Relaxed structures from a DFT study of interstitial H near the interface of amorphous Al2O3 on amorphous InGaZnO4

They can include metastable forms and reference structures, such as a clean host or a free molecule. Learned potentials proposed many of the starting structures, and made any amorphous part.

A periodic cell (Al52Ga20HIn20O158Zn20, charge +1), relaxed in HSE06:
271
Lattice="11 0 0 0 11 0 0 0 25.6374" pbc="T T T"
O 7.568 9.453 0.22
O 0.229 9.911 0.216
Ga 8.327 3.716 0.273
In 2.557 3.92 0.472
Zn 6.83 0.199 0.577
Zn 3.591 0.5 0.679
O 5.782 7.299 0.74
O 8.986 5.299 1.031
Ga 5.659 5.108 1.096
In 10.936 6.104 1.106
In 3.44 7.504 1.08
O 1.325 7.709 1.099
In 9.394 9.057 1.089
O 5.805 3.157 1.165
O 3.843 5.43 1.196
O 3.056 2.197 1.609
O 9.066 2.654 1.595
Zn 10.976 2.852 1.632
O 3.32 9.712 1.562
O 0.4 0.924 1.72
H 5.9 7.577 1.658
Zn 1.443 9.702 1.8
O 5.567 0.279 2.1
O 0.922 4.449 2.16
O 9.684 7.471 2.522
Ga 5.796 2.017 2.561
O 8.854 10.464 2.613
O 6.392 5.544 2.806
Zn 8.45 5.734 2.886
O 4.464 7.694 3.031
Ga 10.418 0.272 3.125
Ga 2.887 1.988 3.409
In 4.37 9.889 3.404
Zn 8.822 2.792 3.515
O 0.457 9.688 3.497
O 1.193 6.701 3.665
O 7.156 1.882 3.782
O 4.637 2.636 3.88
Ga 1.39 4.843 3.937
Ga 10.828 7.912 3.921
Zn 5.076 4.659 4.028
O 2.95 0.3 4.067
O 9.232 4.513 4.227
O 1.693 2.966 4.346
Zn 3.013 7.082 4.264
O 6.172 9.455 4.328
O 10.088 1.475 4.444
In 6.093 7.398 4.427
In 7.639 10.899 4.411
O 3.261 5.144 4.53
Zn 1.696 10.102 4.999
O 7.942 6.927 5.104
O 3.115 8.797 5.109
Ga 5.719 2.334 5.522
O 6.224 4.13 5.529
Zn 0.104 2.789 5.615
O 10.713 8.031 5.712
O 0.837 4.824 5.814
O 8.93 10.133 5.841
In 8.271 4.995 5.963
O 6.675 0.894 6.074
O 5.079 6.786 6.146
In 2.768 3.941 6.297
O 4.122 2.238 6.544
Zn 0.339 6.455 6.681
In 8.792 8.205 6.709
O 0.995 10.65 6.744
In 3.924 8.259 6.975
In 9.948 0.417 7.085
Zn 2.756 0.847 7.095
O 9.726 2.521 7.112
O 1.468 2.47 7.151
Zn 5.633 5.335 7.417
O 9.469 6.222 7.374
O 4.226 10.335 7.354
O 1.844 7.573 7.584
O 7.442 4.441 7.799
O 7.053 8.772 7.823
In 6.417 10.799 7.797
O 3.955 4.438 7.933
Ga 0.917 9.164 7.864
O 8.392 0.381 8.515
In 8.039 2.562 8.543
Ga 4.356 2.686 8.515
O 10.195 8.894 8.46
O 6.031 1.898 8.653
In 0.236 3.038 8.762
Zn 8.58 5.523 9.014
O 3.303 1.136 9.084
O 4.224 8.278 9.082
Ga 3.889 10.171 9.242
O 10.898 0.984 9.284
O 5.898 6.058 9.307
O 1.982 9.697 9.343
O 9.459 3.82 9.637
Zn 2.26 7.536 9.59
In 6.311 8.097 9.649
O 5.658 10.399 9.902
Zn 1.608 0.493 9.995
O 1.615 3.903 10.01
Ga 9.988 7.956 10.08
O 8.326 7.082 10.205
O 4.466 3.403 10.355
Ga 4.687 5.258 10.406
O 0.468 6.944 10.399
In 9.351 0.242 10.495
Zn 6.002 1.369 10.568
O 7.926 1.772 10.695
O 3.187 6.373 10.798
Ga 2.812 3.009 11.165
O 9.737 9.375 11.285
O 2.075 1.398 11.596
In 1.183 5.344 11.619
In 9.139 3.09 11.707
O 3.401 9.336 11.827
Zn 7.496 6.378 11.979
Ga 4.212 7.494 11.995
O 5.909 8.43 11.983
O 5.401 5.905 12.058
O 5.191 1.221 12.278
O 10.94 3.705 12.299
Zn 5.039 10.312 12.32
O 10.079 1.029 12.45
O 2.797 4.199 12.537
O 8.08 4.657 12.469
Ga 0.873 1.245 12.952
Ga 9.793 8.934 13.092
O 8.291 7.793 13.246
Ga 2.282 9.119 13.301
O 0.53 8.289 13.419
Zn 4.319 4.85 13.45
O 3.229 7.365 13.517
Ga 5.946 2.019 13.703
O 0.58 5.629 13.65
O 7.81 2.207 13.777
Ga 6.673 8.457 13.803
O 1.495 10.757 13.849
O 5.863 3.819 14.035
Al 0.037 4.017 14.096
Al 7.714 4.099 14.096
O 6.25 10.21 14.075
O 0.792 2.407 14.331
O 9.499 10.006 14.557
Al 0.63 7.002 14.652
In 9.286 1.107 14.797
O 9.398 3.857 14.864
O 7.426 5.608 15.073
O 3.069 9.251 15.096
O 5.709 7.626 15.239
O 4.098 5.708 15.339
Al 3.608 7.525 15.325
O 5.319 1.464 15.389
O 10.175 7.276 15.596
Al 1.895 10.461 15.596
Al 6.172 10.943 15.681
O 3.037 3.397 15.779
Al 5.789 5.728 15.848
O 1.948 6.786 15.757
O 0.656 4.262 16.008
Al 9.8 9.016 16.031
Al 1.36 2.518 16.056
Al 2.429 5.051 16.062
Al 8.62 6.523 16.055
O 7.815 0.335 16.225
O 2.201 1.002 16.287
O 8.158 8.284 16.343
Al 4.572 2.785 16.391
O 0.436 9.696 16.353
O 10.472 1.893 16.481
Al 9.769 3.594 16.674
O 5.705 4.135 16.788
O 5.51 9.769 16.801
Al 6.488 8.239 16.939
O 8.038 2.851 17.247
O 8.912 5.181 17.207
O 3.931 7.683 17.28
O 6.631 6.415 17.381
Al 7.245 4.371 17.626
O 2.704 10.191 17.705
Al 7.876 1.19 17.771
O 2.486 5.213 17.833
Al 4.156 9.329 17.834
O 4.255 1.963 17.905
O 1.506 2.596 18.032
Al 2.604 1.071 18.119
Al 0.962 9.606 18.062
Al 2.695 6.884 18.304
O 10.307 3.545 18.486
O 1.349 7.969 18.545
O 10.17 9.119 18.546
O 6.455 0.578 18.632
Al 10.861 1.813 18.633
Al 1.141 4.314 18.651
O 6.707 8.518 18.717
O 0.835 0.223 18.823
O 9.295 0.852 18.756
O 0.116 5.766 18.919
Al 9.442 5.08 19.2
Al 7.189 6.813 19.155
O 7.438 4.784 19.337
O 8.929 6.863 19.317
Al 10.678 7.467 19.267
Al 5.082 1.557 19.444
O 4.524 9.381 19.623
Al 9.471 10.332 19.633
Al 6.354 10.009 19.769
O 3.306 0.929 19.865
O 3.448 6.752 19.908
O 1.9 4.242 20.335
O 0.442 1.937 20.432
O 5.936 2.859 20.434
O 5.942 6.431 20.375
O 7.974 10.191 20.467
Al 0.954 0.216 20.706
Al 4.82 7.803 20.711
Al 6.139 4.668 20.794
O 2.056 9.769 20.849
O 5.547 0.403 20.859
O 9.739 4.729 20.927
Al 3.725 10.522 20.902
Al 2.935 5.508 21.043
O 0.075 7.507 20.996
O 10.419 10.399 21.073
Al 1.299 3.008 21.465
O 6.163 8.837 21.453
O 4.368 4.658 21.698
Al 6.582 1.711 21.769
Al 0.029 5.796 21.779
Al 1.635 8.18 21.759
O 3.597 8.176 22.01
O 1.786 6.29 22.124
Al 7.588 9.646 22.091
O 8.241 2.375 22.21
O 7.163 4.876 22.322
Al 8.861 4.213 22.379
O 0.986 0.485 22.521
O 2.682 2.466 22.505
O 0.415 3.978 22.608
O 3.833 10.932 22.706
Al 4.126 3.386 22.908
Al 10.588 10.26 22.854
O 7.005 0.142 22.965
O 9.034 9.087 22.961
O 5.592 2.413 23.089
O 9.778 5.945 23.071
Al 2.452 0.854 23.304
O 0.734 8.866 23.259
Al 4.12 7.964 23.647
Al 5.34 10.874 23.633
Al 6.593 5.758 23.747
Al 9.296 7.479 23.729
Al 8.662 1.705 23.817
O 5.104 6.577 23.88
O 9.971 0.535 24.147
O 9.3 3.534 24.173
O 7.612 7.159 24.184
O 5.349 9.191 24.216
Al 0.09 3.909 24.301
O 4.068 3.498 24.673
O 2.796 8.075 24.764
O 2.143 0.517 24.965
Al 5.695 2.618 24.985
Al 0.997 8.413 24.996
O 5.16 0.824 25.118
O 7.479 1.956 25.141
O 6.688 4.614 25.136
Al 6.562 8.251 25.074
O 1.002 5.108 25.19
O 10.245 7.669 25.212
O 0.557 2.556 25.324
Al 0.426 0.734 25.479

A periodic cell (Al52Ga20HIn20O158Zn20, charge -1), relaxed in HSE06:
271
Lattice="11 0 0 0 11 0 0 0 25.6374" pbc="T T T"
O 7.566 9.473 0.159
O 0.201 9.892 0.239
Ga 8.275 3.739 0.301
In 2.551 3.927 0.494
O 5.61 7.148 0.571
Zn 6.882 0.204 0.676
Zn 3.493 0.55 0.669
Ga 5.637 5.262 1.042
O 5.775 3.166 1.138
O 8.948 5.316 1.06
In 10.93 6.112 1.101
In 3.512 7.494 1.094
O 1.357 7.703 1.104
In 9.32 9.011 1.123
O 3.79 5.372 1.281
O 9.074 2.676 1.595
O 3.284 9.843 1.598
O 0.36 0.947 1.735
O 3.032 2.198 1.662
Zn 10.984 2.885 1.652
Zn 1.412 9.639 1.815
O 0.901 4.504 2.182
O 5.778 0.235 2.368
O 9.792 7.456 2.505
O 8.784 10.567 2.495
Ga 5.739 2.089 2.559
H 7.261 8.328 2.562
O 6.38 5.467 2.775
Zn 8.48 5.775 2.942
Ga 10.361 0.263 3.107
O 4.26 7.746 3.057
Ga 2.825 2.036 3.473
Zn 8.819 2.819 3.504
O 0.431 9.72 3.517
In 4.177 9.892 3.494
O 7.127 2.026 3.759
O 1.254 6.763 3.775
In 6.258 7.515 3.795
O 4.585 2.666 3.898
Ga 10.861 7.928 3.936
Zn 5.051 4.788 4.047
Ga 1.395 4.913 3.966
In 7.303 10.894 4.133
O 2.857 0.38 4.213
O 1.586 3.033 4.327
O 9.329 4.479 4.272
O 10.096 1.442 4.49
Zn 3.083 7.095 4.514
O 3.236 5.131 4.621
O 5.829 9.488 4.724
O 7.943 6.839 4.883
Zn 1.614 10.115 5.114
O 3.058 8.866 5.248
Ga 5.715 2.431 5.487
O 6.213 4.204 5.512
O 8.694 10.084 5.477
Zn 0.099 3.005 5.643
O 10.577 8.1 5.7
O 5.203 6.795 5.805
O 0.834 4.928 5.895
In 8.221 5.007 5.92
O 6.735 1.025 5.991
In 2.768 4.092 6.434
In 8.573 8.202 6.401
In 9.761 0.533 6.463
O 4.181 2.409 6.609
In 4.723 8.628 6.571
Zn 0.181 6.536 6.741
O 0.769 10.723 6.758
Zn 2.786 1.01 7.076
O 9.78 2.592 7.066
O 1.511 2.551 7.178
O 4.318 10.604 7.23
Zn 5.622 5.455 7.255
O 9.269 6.367 7.349
O 6.892 8.835 7.602
O 1.457 7.629 7.703
In 6.462 10.966 7.708
O 7.42 4.422 7.761
O 4.026 4.571 8.027
Ga 0.802 9.309 7.976
O 8.498 0.44 8.18
In 8.122 2.589 8.494
Ga 4.451 2.762 8.564
O 6.121 1.934 8.722
O 4.282 8.359 8.72
In 0.251 3.033 8.809
O 10.13 9.168 8.792
Zn 8.461 5.567 8.995
Ga 3.92 10.219 9.045
O 3.375 1.215 9.096
O 5.98 6.15 9.197
Zn 2.445 7.501 9.307
O 2.064 9.822 9.3
O 9.426 3.833 9.631
In 6.297 8.181 9.577
O 0.021 1.167 9.687
O 5.723 10.363 9.763
O 1.667 3.965 9.983
In 9.446 10.934 10.024
Zn 1.761 0.538 10.154
O 8.296 7.131 10.226
Ga 9.996 7.939 10.219
Ga 4.746 5.337 10.288
O 4.523 3.486 10.373
O 0.467 6.948 10.472
Zn 6.167 1.222 10.584
O 8.116 1.476 10.614
O 3.307 6.519 10.667
Ga 2.855 3.099 11.162
O 9.739 9.394 11.405
In 1.167 5.386 11.601
O 2.208 1.49 11.744
In 9.194 2.864 11.692
O 3.374 9.376 11.89
O 5.466 5.951 11.979
Zn 7.538 6.29 11.963
Ga 4.23 7.55 11.972
O 5.888 8.513 11.972
O 10.948 3.717 12.199
O 5.275 1.22 12.256
O 8.14 4.534 12.412
Zn 4.976 10.343 12.44
O 2.825 4.36 12.474
O 10.147 1.163 12.853
Ga 0.978 1.319 13.094
Ga 9.783 8.923 13.177
O 8.286 7.738 13.256
Ga 2.267 9.104 13.349
Zn 4.359 4.951 13.4
O 3.283 7.33 13.511
O 0.54 8.269 13.495
Ga 5.931 2.057 13.714
O 0.573 5.6 13.703
O 7.777 2.204 13.838
Ga 6.671 8.437 13.772
Al 0 3.988 13.949
O 1.536 10.773 13.926
O 5.862 3.866 14.005
Al 7.759 4.066 14.069
O 6.238 10.185 14.095
O 1.025 2.626 14.366
Al 0.633 6.968 14.712
O 9.48 9.925 14.663
In 9.292 1.052 14.813
O 9.469 3.856 14.861
O 7.465 5.569 15.059
O 3.09 9.215 15.116
O 5.727 7.598 15.228
Al 3.649 7.496 15.33
O 5.302 1.45 15.386
O 4.128 5.687 15.362
O 10.197 7.23 15.677
Al 1.938 10.438 15.664
Al 6.171 10.929 15.688
Al 5.825 5.662 15.831
O 1.984 6.758 15.772
O 3.065 3.4 15.881
Al 1.388 2.531 16.13
Al 2.482 5.05 16.139
Al 8.624 6.482 16.086
Al 9.82 8.967 16.141
O 7.805 0.305 16.241
O 2.228 0.999 16.324
O 10.519 1.873 16.44
Al 4.583 2.744 16.44
O 0.693 4.264 16.383
O 8.166 8.231 16.389
O 0.474 9.657 16.389
Al 9.829 3.57 16.688
O 5.74 4.077 16.782
O 5.516 9.745 16.804
Al 6.483 8.199 16.936
O 8.063 2.789 17.247
O 8.905 5.124 17.217
O 3.96 7.668 17.308
O 6.632 6.371 17.369
Al 7.271 4.297 17.632
O 2.722 10.161 17.709
Al 7.882 1.141 17.791
O 4.281 1.911 17.948
O 2.577 5.221 17.904
Al 4.185 9.31 17.864
O 1.519 2.533 18.113
Al 0.985 9.572 18.093
Al 2.619 1.038 18.167
Al 2.738 6.887 18.358
O 10.273 3.479 18.532
Al 1.104 4.316 18.507
O 10.154 9.072 18.517
O 1.36 7.939 18.575
O 6.469 0.519 18.66
Al 10.872 1.78 18.698
O 6.703 8.476 18.718
O 9.311 0.791 18.757
O 0.073 5.744 18.845
O 0.84 0.177 18.856
Al 9.433 5.033 19.216
Al 7.173 6.764 19.151
O 7.433 4.726 19.338
O 8.91 6.821 19.337
Al 10.669 7.417 19.264
Al 5.098 1.484 19.489
O 4.53 9.334 19.645
Al 9.462 10.275 19.646
Al 6.357 9.944 19.803
O 3.323 0.86 19.901
O 3.441 6.752 19.975
O 1.806 4.259 20.308
O 5.923 6.37 20.357
O 0.41 1.882 20.482
O 5.965 2.781 20.458
O 7.975 10.148 20.502
Al 0.942 0.169 20.737
Al 6.121 4.604 20.791
Al 4.827 7.746 20.771
O 2.034 9.733 20.848
O 5.551 0.332 20.89
O 9.741 4.701 20.944
Al 2.907 5.452 21.034
O 0.088 7.452 20.988
Al 3.724 10.437 20.963
O 10.415 10.331 21.082
Al 1.266 3.015 21.444
O 6.185 8.767 21.454
O 4.329 4.534 21.609
Al 6.571 1.644 21.821
Al 0.034 5.766 21.809
Al 1.637 8.153 21.775
O 3.592 8.271 22.017
Al 7.567 9.607 22.135
O 8.23 2.331 22.247
O 1.806 6.27 22.15
O 7.154 4.837 22.303
Al 8.842 4.194 22.392
O 0.967 0.42 22.541
O 2.64 2.441 22.483
O 0.411 3.971 22.627
O 3.832 10.936 22.761
Al 4.1 3.341 22.9
Al 10.571 10.214 22.876
O 6.961 0.091 23.002
O 9.026 9.056 22.983
O 5.568 2.371 23.119
O 9.753 5.933 23.078
Al 2.424 0.844 23.306
O 0.724 8.826 23.272
O 4.994 6.43 23.52
Al 4.114 7.897 23.643
Al 6.537 5.746 23.706
Al 5.319 10.818 23.73
Al 9.242 7.448 23.766
Al 8.67 1.711 23.864
O 9.959 0.52 24.165
O 9.286 3.53 24.188
O 7.543 7.144 24.19
O 5.337 9.113 24.233
Al 0.075 3.894 24.319
O 4.014 3.445 24.664
O 2.796 8.044 24.765
O 2.092 0.521 24.962
Al 5.679 2.616 25.008
Al 0.999 8.393 25.015
O 6.648 4.584 25.086
O 5.163 0.784 25.224
O 7.473 1.942 25.169
O 0.983 5.099 25.193
O 10.224 7.649 25.227
Al 6.524 8.208 25.196
O 0.534 2.547 25.342
Al 0.383 0.719 25.508

A periodic cell (Al52Ga20HIn20O158Zn20, net moment 1 μB), relaxed in HSE06:
271
Lattice="11 0 0 0 11 0 0 0 25.6374" pbc="T T T"
O 7.564 9.437 0.173
O 0.242 9.911 0.183
Ga 8.347 3.726 0.287
In 2.556 3.931 0.463
Zn 6.91 0.193 0.66
Zn 3.545 0.531 0.674
O 5.795 7.3 0.742
In 9.393 9.051 1.031
Ga 5.658 5.112 1.089
O 8.977 5.308 1.067
In 10.933 6.112 1.135
In 3.44 7.509 1.087
O 1.326 7.723 1.104
O 5.772 3.157 1.161
O 3.845 5.432 1.16
O 3.044 2.208 1.627
O 9.107 2.66 1.595
Zn 0.014 2.862 1.631
H 5.98 7.585 1.643
O 3.312 9.773 1.567
O 0.389 0.922 1.703
Zn 1.425 9.718 1.802
O 0.951 4.466 2.148
O 5.75 0.248 2.278
O 8.779 10.55 2.436
O 9.646 7.51 2.507
Ga 5.785 2.053 2.578
O 6.369 5.538 2.799
Zn 8.438 5.785 2.941
O 4.358 7.676 3.021
Ga 10.342 0.274 3.067
Ga 2.832 2.019 3.433
Zn 8.852 2.842 3.512
O 0.39 9.713 3.473
In 4.262 9.873 3.453
O 1.107 6.715 3.655
O 7.178 1.997 3.761
O 4.596 2.647 3.883
Ga 1.368 4.871 3.946
Ga 10.762 7.95 3.927
Zn 5.038 4.661 4.015
O 2.878 0.331 4.084
In 7.396 10.889 4.146
O 9.312 4.536 4.245
O 1.617 3.005 4.342
Zn 2.925 7.098 4.261
In 6.006 7.33 4.418
O 6.029 9.377 4.377
O 10.104 1.444 4.455
O 3.235 5.165 4.536
O 7.897 6.869 5.024
Zn 1.602 10.156 5.024
O 2.997 8.82 5.092
Ga 5.662 2.386 5.534
O 6.199 4.167 5.524
O 8.762 10.063 5.503
Zn 0.116 2.99 5.668
O 10.64 8.096 5.718
O 6.533 0.853 5.918
O 0.876 4.938 5.859
In 8.284 4.97 5.975
O 5.002 6.823 6.176
In 2.781 4.062 6.388
In 9.773 0.56 6.473
O 4.097 2.326 6.591
In 8.677 8.225 6.585
Zn 0.295 6.552 6.733
O 0.836 10.75 6.723
O 9.686 2.641 6.99
In 3.822 8.312 6.961
Zn 2.692 0.951 7.134
O 1.461 2.569 7.191
O 4.124 10.404 7.31
Zn 5.642 5.408 7.436
O 9.417 6.302 7.38
O 1.728 7.724 7.626
In 6.359 10.819 7.671
O 7.417 4.463 7.804
O 7.052 8.815 7.8
Ga 0.814 9.338 7.941
O 3.989 4.501 8.013
O 8.429 0.441 8.13
In 8.072 2.569 8.493
O 6.067 1.896 8.64
Ga 4.399 2.728 8.568
O 10.123 9.07 8.661
In 0.24 3.048 8.831
Zn 8.565 5.529 9.023
O 3.311 1.193 9.134
O 4.185 8.349 9.056
Ga 3.873 10.248 9.206
O 5.912 6.13 9.316
O 1.961 9.795 9.378
O 10.947 1.122 9.572
O 9.422 3.793 9.63
Zn 2.258 7.634 9.609
In 6.293 8.161 9.648
O 5.688 10.402 9.797
O 1.686 3.917 10.017
In 9.351 10.92 9.962
Zn 1.644 0.534 10.176
O 8.335 7.065 10.244
Ga 9.989 7.921 10.17
O 4.529 3.445 10.387
Ga 4.703 5.304 10.403
O 0.501 6.957 10.422
Zn 6.127 1.255 10.553
O 8.077 1.495 10.591
O 3.217 6.442 10.792
Ga 2.875 3.031 11.189
O 9.757 9.392 11.331
In 1.24 5.363 11.603
O 2.173 1.442 11.748
In 9.173 2.852 11.706
O 3.379 9.378 11.881
Zn 7.541 6.275 11.975
Ga 4.225 7.537 12.008
O 5.889 8.502 11.982
O 5.442 5.948 12.06
O 10.923 3.746 12.181
O 5.265 1.23 12.255
O 8.118 4.521 12.421
Zn 5.002 10.344 12.419
O 2.852 4.269 12.518
O 10.143 1.165 12.841
Ga 0.966 1.316 13.115
Ga 9.792 8.931 13.121
O 8.298 7.751 13.233
Ga 2.28 9.13 13.357
Zn 4.354 4.907 13.455
O 3.261 7.367 13.54
O 0.547 8.28 13.454
Ga 5.944 2.049 13.71
O 0.635 5.599 13.689
O 7.793 2.205 13.837
Ga 6.688 8.444 13.776
Al 10.996 4.007 13.926
O 1.525 10.776 13.945
O 5.872 3.849 14.044
Al 7.757 4.069 14.085
O 6.256 10.194 14.091
O 1.011 2.643 14.361
O 9.486 9.932 14.612
Al 0.663 6.982 14.679
In 9.302 1.057 14.809
O 9.477 3.894 14.861
O 7.468 5.582 15.067
O 3.106 9.245 15.131
O 5.746 7.617 15.24
Al 3.651 7.522 15.344
O 5.318 1.456 15.39
O 4.134 5.712 15.369
O 10.212 7.236 15.627
Al 1.944 10.453 15.678
Al 6.19 10.94 15.685
Al 5.832 5.694 15.845
O 1.984 6.782 15.784
O 3.073 3.418 15.864
Al 1.393 2.552 16.12
Al 2.488 5.068 16.133
Al 8.652 6.488 16.066
Al 9.832 8.971 16.075
O 7.828 0.311 16.241
O 2.231 1.021 16.319
O 10.524 1.891 16.431
Al 4.599 2.769 16.421
O 0.705 4.281 16.399
O 8.193 8.237 16.386
O 0.466 9.67 16.388
Al 9.84 3.588 16.685
O 5.745 4.106 16.795
O 5.541 9.765 16.813
Al 6.509 8.219 16.939
O 8.073 2.818 17.238
O 8.923 5.15 17.224
O 3.971 7.691 17.303
O 6.64 6.394 17.387
Al 7.281 4.326 17.632
O 2.724 10.183 17.705
Al 7.907 1.167 17.779
Al 4.191 9.335 17.847
O 4.291 1.936 17.931
O 2.598 5.235 17.897
O 1.53 2.547 18.113
Al 0.98 9.585 18.094
Al 2.631 1.063 18.151
Al 2.748 6.902 18.342
O 10.287 3.496 18.531
Al 1.124 4.332 18.492
O 1.38 7.958 18.583
O 10.182 9.086 18.553
O 6.489 0.562 18.657
Al 10.891 1.801 18.706
O 6.725 8.501 18.725
O 9.33 0.82 18.758
O 0.852 0.189 18.866
O 0.102 5.758 18.864
Al 9.455 5.05 19.208
Al 7.2 6.79 19.152
O 7.445 4.748 19.345
O 8.933 6.835 19.346
Al 10.687 7.436 19.27
Al 5.111 1.528 19.467
O 4.55 9.373 19.637
Al 9.493 10.305 19.643
Al 6.382 9.988 19.779
O 3.339 0.9 19.889
O 3.478 6.768 19.95
O 1.864 4.269 20.302
O 5.961 6.411 20.384
O 0.439 1.897 20.489
O 5.949 2.833 20.461
O 7.997 10.182 20.486
Al 0.969 0.182 20.739
Al 4.85 7.79 20.731
Al 6.153 4.646 20.791
O 5.576 0.375 20.88
O 9.758 4.709 20.936
O 2.081 9.749 20.868
Al 3.754 10.495 20.935
Al 2.94 5.484 21.025
O 0.102 7.465 20.995
O 10.438 10.355 21.087
Al 1.31 3.03 21.433
O 6.195 8.814 21.464
O 4.375 4.633 21.694
Al 6.596 1.685 21.788
Al 0.065 5.764 21.784
Al 1.657 8.154 21.763
O 3.627 8.198 22.023
O 1.825 6.279 22.139
Al 7.602 9.641 22.11
O 8.246 2.365 22.223
O 7.168 4.856 22.327
Al 8.87 4.206 22.383
O 2.683 2.454 22.477
O 0.996 0.431 22.55
O 0.449 3.982 22.613
O 3.858 10.943 22.737
Al 4.133 3.356 22.9
Al 10.598 10.23 22.87
O 7.024 0.134 22.992
O 9.048 9.074 22.974
O 5.588 2.361 23.113
O 9.799 5.923 23.071
Al 2.459 0.856 23.299
O 0.74 8.825 23.257
Al 6.605 5.745 23.748
Al 9.316 7.459 23.722
Al 4.131 7.975 23.658
Al 5.358 10.894 23.686
Al 8.664 1.701 23.832
O 5.135 6.599 23.897
O 9.972 0.533 24.151
O 9.308 3.535 24.175
O 7.633 7.138 24.174
O 5.351 9.196 24.219
Al 0.096 3.927 24.299
O 4.064 3.474 24.663
O 2.808 8.078 24.774
O 2.142 0.543 24.959
Al 5.699 2.603 25.008
Al 6.559 8.226 25.047
Al 1.008 8.399 24.997
O 6.693 4.604 25.137
O 5.185 0.807 25.203
O 7.492 1.962 25.163
O 0.994 5.128 25.193
O 10.258 7.651 25.206
O 0.566 2.568 25.314
Al 0.42 0.741 25.464
